Relaxed structures: P63/mmc MoS2(0001) on P4/nmm BiOBr(001)

5 cells of MoS2(0001) on 3 of BiOBr(001), with [1-100] along [110]; the film is strained by +4.9% and +1.0% in the plane and −1.0% along its normal. The learned potential PET-MAD placed the film on the substrate, for up to three pairs of terminations. DFT then relaxed up to 6 Å on each side of the interface, with the rest of the substrate held and the rest of the film rigid, and the same atoms of each slab alone.

The interface (18 Bi, 18 Br, 20 Mo, 18 O and 40 S atoms), relaxed in r2SCAN+rVV10:
114
Lattice="3.9257 3.9257 0 -7.8514 3.9257 0 0 0 60.48" pbc="T T F"
Br -5.892 3.93 6.934
Br -1.967 3.93 6.934
Br 1.959 3.93 6.934
Bi -0.006 1.962 8.527
Bi -3.932 5.888 8.527
Bi -0.006 5.888 8.527
O -0.003 0.003 9.768
O -1.966 1.964 9.768
O 1.96 1.964 9.768
O -3.929 3.928 9.768
O -0.003 3.929 9.768
O -1.966 5.89 9.768
Bi -5.891 3.929 11.014
Bi -1.965 3.929 11.014
Bi 1.96 3.929 11.014
Br -3.926 1.963 12.555
Br 0 1.963 12.555
Br -3.926 5.889 12.555
Br -5.889 3.926 15.108
Br -1.963 3.926 15.108
Br 1.963 3.926 15.108
Bi -3.926 1.963 16.656
Bi 0 1.963 16.656
Bi -3.926 5.889 16.656
O 0 0 17.904
O -1.963 1.963 17.904
O 1.963 1.963 17.904
O -3.926 3.926 17.904
O 0 3.926 17.904
O -1.963 5.889 17.904
Bi -5.889 3.926 19.153
Bi -1.963 3.926 19.153
Bi 1.963 3.926 19.153
Br -3.926 1.963 20.701
Br 0 1.963 20.701
Br -3.926 5.889 20.701
Br -5.889 3.926 23.254
Br -1.963 3.926 23.254
Br 1.963 3.926 23.254
Bi -0.002 1.961 24.8
Bi -3.926 5.89 24.8
Bi -0.002 5.887 24.8
O -1.963 1.966 26.04
O 1.962 1.962 26.041
O -3.928 3.925 26.041
O 0.003 3.926 26.04
O 3.923 3.925 26.04
O -1.964 5.886 26.04
Bi -5.887 3.929 27.284
Bi -1.966 3.924 27.284
Bi 1.96 3.924 27.284
Br -3.917 1.971 28.843
Br 0.009 1.972 28.843
Br -3.944 5.871 28.847
S -1.369 1.364 32.118
S 1.782 2.155 32.119
S -3.716 3.728 32.118
S -0.581 4.502 32.118
S -2.924 6.873 32.123
Mo -3.189 1.899 33.642
Mo -0.047 2.682 33.642
Mo 3.096 3.471 33.645
Mo -5.538 4.259 33.648
Mo -2.4 5.042 33.644
S -1.364 1.368 35.169
S 1.778 2.156 35.171
S -3.715 3.724 35.17
S -0.577 4.507 35.169
S -2.93 6.866 35.171
S -3.162 1.924 38.265
S -0.021 2.71 38.265
S 3.119 3.495 38.265
S -5.517 4.28 38.265
S -2.377 5.065 38.265
Mo -1.338 1.393 39.796
Mo 1.803 2.178 39.796
Mo -3.693 3.748 39.796
Mo -0.553 4.533 39.796
Mo -2.908 6.889 39.796
S -3.163 1.923 41.328
S -0.023 2.708 41.328
S 3.118 3.493 41.328
S -5.519 4.279 41.328
S -2.378 5.064 41.328
S -1.331 1.398 44.419
S 1.809 2.183 44.419
S -3.687 3.753 44.419
S -0.546 4.539 44.419
S -2.901 6.894 44.419
Mo -3.155 1.93 45.949
Mo -0.015 2.715 45.949
Mo 3.126 3.5 45.949
Mo -5.511 4.285 45.949
Mo -2.37 5.07 45.949
S -1.33 1.397 47.479
S 1.81 2.183 47.479
S -3.686 3.753 47.479
S -0.545 4.538 47.479
S -2.901 6.893 47.479
S -3.162 1.933 50.528
S -0.021 2.718 50.528
S 3.119 3.503 50.528
S -5.517 4.288 50.528
S -2.377 5.073 50.528
Mo -1.337 1.399 52.059
Mo 1.803 2.185 52.059
Mo -3.693 3.755 52.059
Mo -0.552 4.54 52.059
Mo -2.908 6.895 52.059
S -3.161 1.931 53.591
S -0.021 2.716 53.591
S 3.12 3.501 53.591
S -5.517 4.286 53.591
S -2.376 5.071 53.591

The strained slab of P63/mmc MoS2(0001) alone (20 Mo and 40 S atoms), relaxed in r2SCAN+rVV10:
60
Lattice="3.9257 3.9257 0 -7.8514 3.9257 0 0 0 34.56" pbc="T T F"
S -1.368 1.362 6.552
S 1.773 2.147 6.552
S -3.723 3.717 6.552
S -0.583 4.502 6.552
S -2.938 6.858 6.552
Mo -3.192 1.893 8.078
Mo -0.052 2.678 8.078
Mo 3.089 3.463 8.078
Mo -5.548 4.248 8.078
Mo -2.407 5.034 8.078
S -1.368 1.361 9.603
S 1.772 2.147 9.603
S -3.724 3.717 9.603
S -0.583 4.502 9.603
S -2.938 6.857 9.603
S -3.19 1.897 12.671
S -0.049 2.682 12.671
S 3.091 3.467 12.671
S -5.545 4.252 12.671
S -2.405 5.037 12.671
Mo -1.365 1.365 14.202
Mo 1.775 2.15 14.202
Mo -3.721 3.72 14.202
Mo -0.58 4.505 14.202
Mo -2.936 6.861 14.202
S -3.191 1.895 15.735
S -0.051 2.68 15.735
S 3.09 3.466 15.735
S -5.547 4.251 15.735
S -2.406 5.036 15.735
S -1.359 1.37 18.826
S 1.782 2.155 18.826
S -3.714 3.726 18.826
S -0.574 4.511 18.826
S -2.929 6.866 18.826
Mo -3.183 1.902 20.356
Mo -0.042 2.687 20.356
Mo 3.098 3.472 20.356
Mo -5.538 4.257 20.356
Mo -2.398 5.042 20.356
S -1.358 1.37 21.886
S 1.782 2.155 21.886
S -3.714 3.725 21.886
S -0.573 4.51 21.886
S -2.929 6.865 21.886
S -3.19 1.905 24.934
S -0.049 2.69 24.934
S 3.091 3.475 24.934
S -5.545 4.26 24.934
S -2.404 5.045 24.934
Mo -1.365 1.371 26.466
Mo 1.775 2.157 26.466
Mo -3.721 3.727 26.466
Mo -0.58 4.512 26.466
Mo -2.936 6.867 26.466
S -3.189 1.903 27.997
S -0.049 2.688 27.997
S 3.092 3.473 27.997
S -5.545 4.258 27.997
S -2.404 5.043 27.997
